Relaxed structures: NiTl on amorphous HfO2

The learned potential PET-MAD made the oxide and the electrode by melting and quenching. DFT then relaxed the atoms toward forces of 0.1 eV/Å.

A periodic stack of oxide and electrode (Hf42Ni31O84Tl30), relaxed in r2SCAN:
187
Lattice="10.5 0 0 0 10.5 0 0 0 27.3472" pbc="T T T"
Hf 2.953 1.567 0.11
O 3.519 3.569 0.057
O 9.723 10.411 0.14
O 8.564 3.136 0.406
O 1.642 5.724 0.353
Hf 6.577 2.603 0.496
Hf 5.523 10.04 0.497
Hf 5.954 6.701 0.647
O 1.504 8.278 0.815
O 4.352 8.348 0.805
O 7.045 8.58 0.935
O 4.117 5.895 0.979
O 4.834 1.478 1.247
O 9.614 7.942 1.328
O 9.938 5.069 1.352
Hf 10.414 3.117 1.457
O 2.216 0.355 1.553
Hf 0.249 9.734 1.715
O 7.533 5.892 1.756
Hf 0.606 6.631 1.957
O 1.903 3.032 2.089
O 5.642 3.754 2.096
Hf 3.671 4.251 2.112
O 10.418 1.315 2.379
O 7.314 1.971 2.503
O 5.544 10.004 2.56
Hf 7.97 7.933 2.726
O 8.873 9.833 2.823
O 5.75 7.322 2.939
O 2.437 7.403 2.99
Hf 4.182 8.546 3.062
Hf 7.322 4.195 3.283
Hf 2.058 1.277 3.417
Hf 5.526 1.427 3.398
O 1.134 5.293 3.537
O 9.248 3.371 3.574
Hf 8.817 1.101 3.75
O 3.756 2.544 3.654
O 9.574 7.069 3.674
O 1.017 9.906 3.769
O 3.987 5.195 3.861
O 3.736 0.018 4.196
O 7.434 5.71 4.535
O 6.108 3.252 4.586
O 7.381 8.403 4.628
O 6.949 0.626 4.695
O 0.955 2.095 4.824
Hf 2.491 6.432 4.793
Hf 0.461 4.012 4.938
O 4.08 7.852 5.031
Hf 5.907 6.779 5.36
O 9.342 0.335 5.53
Hf 4.24 3.718 5.455
Hf 9.048 6.784 5.647
O 0.959 7.475 5.572
O 2.274 4.538 5.742
Hf 0.524 9.458 5.691
O 9.793 5.022 6.119
Hf 7.583 9.691 6.083
Hf 3.968 10.471 6.217
O 4.141 1.89 6.311
O 4.974 5.34 6.329
O 9.35 8.6 6.567
O 7.253 7.105 6.732
O 2.111 10.005 6.686
O 5.708 9.704 6.777
Tl 6.789 4.815 8.64
Tl 3.631 6.89 9.135
Tl 4.618 2.336 9.592
Tl 10.1 4.537 9.586
Tl 8.632 0.071 10.336
Tl 7.015 7.315 10.648
Tl 1.589 2.513 10.804
Ni 6.124 0.937 11.226
Tl 7.807 3.168 11.313
Tl 4.387 9.176 11.304
Tl 4.873 4.919 11.474
Tl 1.904 6.157 11.726
Tl 1.035 9.865 11.703
Ni 3.73 1.246 11.993
Ni 7.023 9.442 12.16
Tl 9.302 5.867 12.407
Ni 9.982 2.002 12.487
Ni 9.213 8.535 12.493
Ni 5.569 2.65 12.81
Ni 3.081 3.386 12.889
Ni 7.702 1.217 13.099
Ni 0.766 3.94 13.343
Ni 5.51 0.341 13.406
Ni 1.689 1.453 13.398
Ni 6.795 4.8 13.367
Ni 7.186 7.289 13.446
Ni 9.674 0.031 13.713
Ni 4.871 6.289 13.714
Ni 3.205 10.013 13.659
Ni 2.885 7.677 13.77
Ni 8.888 3.618 13.851
Ni 5.21 8.572 13.958
Ni 2.633 5.354 14.237
Ni 0.616 6.695 14.177
Ni 0.956 9.013 14.177
Ni 3.917 1.708 14.423
Ni 7.416 9.649 14.41
Ni 4.635 4.042 14.485
Ni 9.163 8.169 14.786
Ni 0.011 2.152 14.867
Ni 8.468 5.863 14.989
Ni 2.284 3.194 15.202
Tl 6.943 2.748 15.383
Ni 6.187 5.476 15.566
Ni 6.923 7.693 15.763
Tl 1.942 0.309 15.925
Tl 0.146 4.707 15.968
Tl 5.246 10.287 16.035
Tl 4.03 7.138 16.119
Tl 9.004 0.402 16.195
Tl 0.35 7.904 16.685
Tl 4.411 3.846 17.082
Tl 7.774 5.803 17.61
Tl 1.642 2.616 17.829
Tl 8.993 2.942 18.137
Tl 7.336 8.934 18.064
Tl 1.805 5.843 18.44
Tl 2.97 9.241 18.458
Tl 6.039 1.473 18.602
Tl 10.096 10.233 19.076
Tl 4.953 6.609 19.222
O 2.94 0.694 20.396
O 10.389 5.993 20.403
O 7.302 4.177 20.588
Hf 8.4 5.839 20.901
O 7.658 7.642 20.872
Hf 1.426 1.855 21.009
O 5.592 9.779 21.147
O 1.833 3.759 21.381
O 10.095 1.629 21.616
Hf 4.261 0.513 21.845
O 4.716 2.638 21.952
Hf 1.001 5.599 22.005
Hf 7 8.884 22.245
Hf 6.423 3.784 22.286
O 9.041 9.589 22.328
O 3.074 5.705 22.524
O 9.549 5.403 22.624
O 7.015 5.655 22.647
O 2.399 1.581 22.841
O 3.144 9.303 22.785
Hf 8.976 0.99 23.106
O 7.952 2.869 23.143
Hf 3.175 3.597 23.081
O 1.118 7.377 23.089
O 6.981 0.379 23.166
O 5.397 7.729 23.329
Hf 3.374 7.438 23.562
Hf 10.101 8.519 23.766
O 4.579 0.635 23.94
O 1.092 4.395 23.882
O 5.034 4.439 23.867
O 8.06 7.917 23.914
Hf 9.377 4.141 24.136
O 0.518 10.323 24.103
O 9.972 2.267 24.532
Hf 6.734 6.579 24.49
Hf 2.809 10.398 24.517
O 8.561 0.136 25.137
Hf 6.26 0.633 25.089
O 3.061 3.151 25.073
O 7.771 4.857 25.1
O 2.939 8.473 25.307
O 2.91 5.852 25.448
O 9.98 8.293 25.696
Hf 4.76 4.356 25.847
Hf 10.414 0.882 25.862
O 5.873 2.556 25.876
Hf 1.594 4.414 25.946
O 10.116 4.873 25.943
O 6.337 9.269 25.87
O 5.237 6.466 25.969
O 1.818 0.473 26.177
O 4.241 0.339 26.402
O 7.7 6.959 26.532
Hf 8.34 8.997 26.588
O 0.836 2.599 27.041
Hf 8.478 5.176 27.139
Hf 2.898 7.266 27.078
O 7.049 0.717 27.234
O 6.384 4.638 27.231

A periodic stack of oxide and electrode (Hf42Ni31O84Tl30), relaxed in r2SCAN:
187
Lattice="10.5 0 0 0 10.5 0 0 0 27.1079" pbc="T T T"
O 5.335 4.272 0.051
O 6.489 6.415 0.352
O 2.956 8.094 0.463
Hf 0.886 1.648 0.612
Hf 4.434 6.377 0.554
O 9.152 7.973 0.72
O 7.168 9.718 0.731
Hf 7.478 4.573 0.808
O 9.022 1.299 0.857
Hf 3.687 3.363 1.013
O 5.14 1.661 1.229
O 0.298 9.882 1.187
Hf 0.841 7.823 1.256
O 1.586 3.596 1.411
Hf 7.277 7.871 1.548
O 2.411 0.602 1.618
O 0.541 5.904 1.717
Hf 3.832 9.741 1.711
O 4.064 5.196 2.145
O 9.158 3.863 2.232
O 5.233 7.941 2.208
O 6.939 3.185 2.434
O 7.414 5.88 2.504
O 0.337 1.788 2.647
Hf 8.778 1.812 2.784
O 2.397 8.775 2.901
O 3.796 2.874 3.014
Hf 0.452 4.397 3.094
O 7.175 0.651 3.224
Hf 0.872 10.393 3.243
Hf 5.57 1.916 3.312
O 4.456 0.076 3.437
O 0.166 8.201 3.391
O 7.711 8.333 3.501
O 1.893 5.74 3.828
O 9.512 0.155 4.022
Hf 7.674 4.556 4
Hf 3.535 4.589 4.143
Hf 5.846 7.443 4.277
O 1.653 3.41 4.398
O 9.581 5.334 4.365
Hf 2.093 7.557 4.612
O 5.697 3.76 4.657
O 4.132 6.527 4.67
Hf 9.342 7.34 4.716
O 2.036 0.58 4.818
O 8.598 2.826 4.753
Hf 7.685 10.127 5.012
O 7.178 6.216 5.109
O 5.777 1.239 5.349
O 5.808 9.092 5.339
Hf 4.047 10.338 5.421
O 0.543 7.339 5.815
O 3.077 8.731 5.875
Hf 1.992 2.297 5.962
O 8.584 8.614 5.987
O 3.505 3.813 6.098
Hf 5.258 2.82 6.488
O 8.235 0.655 6.628
Hf 8.799 2.447 6.738
O 3.691 1.343 6.774
O 0.315 2.422 6.915
O 7.028 3.297 7.227
Tl 0.353 9.193 7.605
Tl 7.903 5.823 7.868
Tl 7.595 9.098 8.982
Tl 0.067 4.741 9.201
Tl 5.404 6.667 9.401
Tl 4.422 3.7 9.909
Tl 3.022 10.043 9.856
Tl 9.174 1.651 9.971
Tl 2.09 6.961 9.963
Tl 6.145 1.029 10.277
Tl 1.305 2.636 11.178
Tl 10.229 9.438 11.243
Tl 8.779 6.73 11.274
Ni 4.173 7.863 11.325
Ni 3.847 1.576 11.388
Tl 7.821 3.95 11.787
Ni 1.79 0.319 12.326
Tl 6.525 8.739 12.317
Ni 3.242 3.678 12.503
Ni 2.054 8.342 12.489
Ni 3.931 9.905 12.459
Ni 9.955 1.302 12.575
Ni 5.507 3.036 12.728
Tl 1.508 5.545 12.694
Tl 4.916 5.694 12.661
Ni 5.741 0.748 12.909
Ni 10.307 7.371 13.317
Ni 7.678 2.005 13.567
Ni 3.539 1.622 13.686
Ni 4.114 7.985 13.794
Ni 0.336 9.596 13.878
Ni 8.556 8.83 14.11
Ni 1.141 1.388 14.324
Ni 2.582 9.906 14.481
Tl 9.79 3.349 14.565
Ni 6.797 4.065 14.562
Ni 7.064 0.002 14.725
Ni 9.3 0.622 14.724
Ni 1.971 3.559 14.716
Ni 4.318 3.803 14.724
Tl 8.151 6.268 14.809
Ni 1.791 7.738 14.76
Ni 4.775 10.146 14.871
Ni 5.618 1.908 15.005
Ni 0.325 5.686 15.022
Ni 6.254 8.284 15.108
Ni 5.469 6.074 15.23
Ni 10.199 8.018 15.713
Ni 3.056 1.442 15.893
Tl 2.95 5.768 15.917
Ni 3.974 8.174 16.09
Tl 0.802 10.393 16.526
Tl 7.802 1.723 16.663
Tl 8.124 8.971 16.99
Tl 5.695 3.943 17.095
Tl 4.831 0.282 17.513
Tl 2.198 3.168 17.615
Tl 0.17 6.068 17.58
Tl 5.65 7.094 17.86
Tl 2.589 8.536 18.263
Tl 9.588 2.533 19.462
O 1.047 0.978 20.228
O 3.368 5.919 20.25
O 4.055 2.309 20.445
Hf 1.488 5.652 20.599
O 9.306 9.998 20.62
O 0.315 7.356 20.671
Hf 0.798 9.534 20.709
O 1.332 3.673 21.129
Hf 5.125 6.203 21.103
O 5.075 8.213 21.192
O 6.074 4.331 21.261
Hf 2.397 1.867 21.385
O 7.865 2.239 21.457
Hf 5.698 2.306 21.647
O 6.189 0.291 21.662
O 9.601 5.095 21.734
O 2.566 10.105 21.693
O 7.303 6.463 22.038
Hf 8.256 0.201 22.086
Hf 9.286 7.339 22.132
Hf 4.521 9.784 22.178
Hf 7.756 4.417 22.541
O 1.819 5.736 22.587
O 0.162 8.973 22.609
O 4.09 1.447 22.835
O 7.846 8.77 22.811
O 4.587 6.293 23.002
Hf 0.507 4.165 23.103
O 1.595 2.367 23.354
O 6.49 2.908 23.455
O 9.541 0.787 23.584
Hf 6.42 7.407 23.824
O 9.213 3.536 23.864
O 9.619 6.523 23.856
O 4.992 9.029 23.964
O 6.88 5.327 24.287
Hf 2.96 5.936 24.349
Hf 0.541 10.009 24.282
O 3.904 3.977 24.496
O 2.221 7.822 24.515
Hf 3.176 2.004 24.686
O 2.515 10.485 24.833
O 1.254 4.812 24.867
Hf 5.825 3.799 25.119
O 5.083 1.786 25.436
Hf 9.082 2.155 25.351
O 7.44 7.826 25.413
O 9.939 8.91 25.448
Hf 3.6 8.8 25.509
O 4.519 6.929 25.569
O 7.846 0.521 25.681
Hf 9.213 6.971 25.729
O 0.076 0.747 25.966
O 7.417 3.031 26.347
O 10.425 3.119 26.538
O 2.617 2.285 26.629
O 0.652 6.916 26.56
Hf 6.157 0.814 26.808
O 9.019 5.292 26.84
Hf 0.855 4.891 26.947
O 2.912 5.2 26.882
O 4.685 9.911 26.908
Hf 9.072 9.957 27.023

A periodic stack of oxide and electrode (Hf42Ni31O84Tl30), relaxed in r2SCAN:
187
Lattice="10.5 0 0 0 10.5 0 0 0 27.2132" pbc="T T T"
Hf 5.878 2.022 0.025
Hf 3.464 9.457 0.021
Hf 8.471 9.771 0.189
O 2.104 0.569 0.486
Hf 5.758 7 0.461
O 10.006 8.436 0.487
O 4.645 0.523 0.907
O 1.732 5.71 0.932
O 7.339 0.943 1.038
O 1.992 8.282 1.14
O 6.975 8.756 1.146
O 7.241 5.852 1.316
O 0.115 2.515 1.468
O 2.847 3.277 1.458
O 9.692 5.08 1.485
O 4.345 5.77 1.512
O 4.485 8.372 1.557
O 5.589 3.059 1.703
O 9.449 10.39 1.97
Hf 0.957 4.269 2.232
Hf 2.927 1.185 2.34
Hf 6.036 10.105 2.432
Hf 8.768 1.761 2.477
Hf 3.066 7.091 2.519
Hf 0.147 8.784 2.517
Hf 4.614 4.215 2.942
O 1.603 10.309 2.929
Hf 8.177 5.592 3.223
O 9.099 7.482 3.192
O 4.284 0.134 3.405
O 2.645 5.062 3.377
O 1.26 7.257 3.432
O 7.2 0.965 3.492
O 8.39 3.549 3.483
O 5.913 5.482 3.789
O 2.131 2.171 3.955
O 0.014 4.747 3.952
O 9.787 1.518 4.202
O 3.909 7.597 4.24
O 6.356 9.244 4.229
O 10.27 9.399 4.479
O 4.522 3.183 4.712
Hf 1.092 0.367 4.852
Hf 1.37 5.977 5.114
O 8.133 6.093 5.147
Hf 9.65 3.172 5.333
Hf 9.109 7.857 5.298
Hf 4.49 9.381 5.288
Hf 7.428 0.33 5.405
Hf 5.045 6.154 5.633
O 2.656 10.05 5.707
Hf 2.519 3.195 5.793
O 3.172 5.342 5.906
O 5.613 0.592 6.095
O 7.838 2.313 6.057
O 0.238 7.172 6.124
O 0.782 1.919 6.161
O 0.789 4.32 6.173
O 8.276 9.334 6.312
Hf 5.594 2.78 6.428
O 5.121 7.909 6.492
O 5.872 4.703 6.694
O 3.744 2.602 7.152
Tl 9.22 5.156 8.81
Tl 1.405 0.73 8.863
Tl 3.783 6.048 9.136
Tl 6.108 3.497 9.536
Tl 10.077 8.05 9.47
Tl 7.768 10.22 9.457
Tl 4.637 10.247 9.618
Tl 1.612 3.817 9.978
Tl 6.905 7.154 9.977
Tl 9.121 2.268 10.341
Tl 2.311 8.447 10.635
Ni 0.779 6.016 11.069
Ni 10.236 10.213 11.194
Ni 5.317 5.417 11.314
Ni 7.558 4.723 11.408
Ni 4.704 7.713 11.591
Ni 9.106 6.456 11.73
Ni 8.508 8.7 11.831
Ni 6.287 9.494 11.84
Ni 9.885 4.208 11.906
Ni 2.954 5.95 11.881
Tl 2.585 1.767 12.071
Ni 8.166 0.527 12.235
Ni 3.974 10.002 12.225
Ni 0.331 8.043 12.354
Tl 5.766 1.642 12.616
Ni 3.97 3.95 12.565
Ni 10.323 1.662 12.695
Ni 6.876 7.025 12.66
Ni 1.553 4.032 12.773
Ni 1.551 10.064 12.825
Ni 8.133 2.881 12.89
Ni 6.208 4.33 13.325
Ni 2.917 7.959 13.269
Ni 0.252 5.871 13.498
Ni 4.672 6.168 13.532
Ni 9.819 9.857 13.58
Ni 8.401 5.184 13.656
Ni 5.211 8.529 13.815
Ni 9.013 7.552 13.943
Ni 7.458 9.379 13.924
Ni 10.068 3.511 14.253
Ni 2.489 5.696 14.267
Ni 8.594 1.175 14.524
Tl 3.473 10.334 14.808
Tl 0.994 8.117 15.028
Tl 0.758 1.227 15.155
Tl 4.325 3.742 15.169
Tl 6.732 6.685 15.267
Tl 7.391 3.258 15.567
Tl 6.337 0.323 15.961
Tl 9.557 5.766 16.093
Tl 3.832 7.231 16.1
Tl 1.522 4.031 16.186
Tl 8.939 9.312 16.327
Tl 3.826 1.407 17.541
Tl 1.163 9.919 17.607
Tl 9.46 2.25 17.7
Tl 6.217 8.322 17.989
Tl 7.048 5.108 18.223
Tl 1.517 6.621 18.155
O 0.425 7.792 20.38
O 3.048 9.562 20.6
Hf 1.071 9.661 20.658
O 4.642 1.379 20.936
O 3.218 4.072 20.928
O 9.447 3.555 20.96
O 1.149 1.371 21.052
O 6.433 9.01 21.094
O 9.635 10.242 21.189
O 7.766 1.412 21.392
O 6.58 4.154 21.388
O 8.451 6.406 21.371
O 4.626 6.824 21.366
Hf 2.88 2.272 21.622
Hf 4.595 9.9 21.724
Hf 9.764 1.808 21.804
Hf 6.507 7.078 21.796
Hf 6.084 2.347 22.062
Hf 3.34 5.561 22.158
Hf 10.413 7.161 22.151
Hf 8.346 4.529 22.289
Hf 7.972 9.956 22.338
O 1.438 5.901 22.734
O 1.196 8.833 22.652
O 3.023 0.648 22.948
O 6.076 0.338 23.041
O 4.438 2.688 23.212
O 9.183 8.368 23.191
O 1.934 3.201 23.338
O 9.669 3.11 23.456
O 6.952 5.883 23.489
O 6.734 8.336 23.483
O 4.15 8.938 23.482
O 8.864 0.738 23.617
O 9.598 5.711 23.637
O 7.081 3.253 23.821
O 4.303 5.244 23.785
Hf 2.311 9.618 24.098
Hf 0.666 4.441 24.352
Hf 8.218 7.214 24.605
Hf 3.207 2.019 24.67
Hf 5.819 9.683 24.836
Hf 5.814 4.727 24.887
O 1.448 0.802 25.028
Hf 8.437 2.155 25.009
O 3.965 0.183 25.461
O 6.708 0.913 25.641
O 1.759 5.643 25.645
O 7.759 8.89 25.692
O 2.067 8.53 25.82
O 9.846 3.593 25.923
O 4.548 3.11 25.968
O 1.964 3.152 25.98
O 7.066 6.106 25.984
O 9.631 6.482 26.08
O 5.034 8.463 26.286
O 9.427 0.907 26.423
O 4.684 5.686 26.351
O 7.287 3.435 26.519
Hf 0.726 1.707 26.794
Hf 0.939 7.182 26.851
Hf 3.122 4.613 26.974
Hf 8.56 5.029 27.075
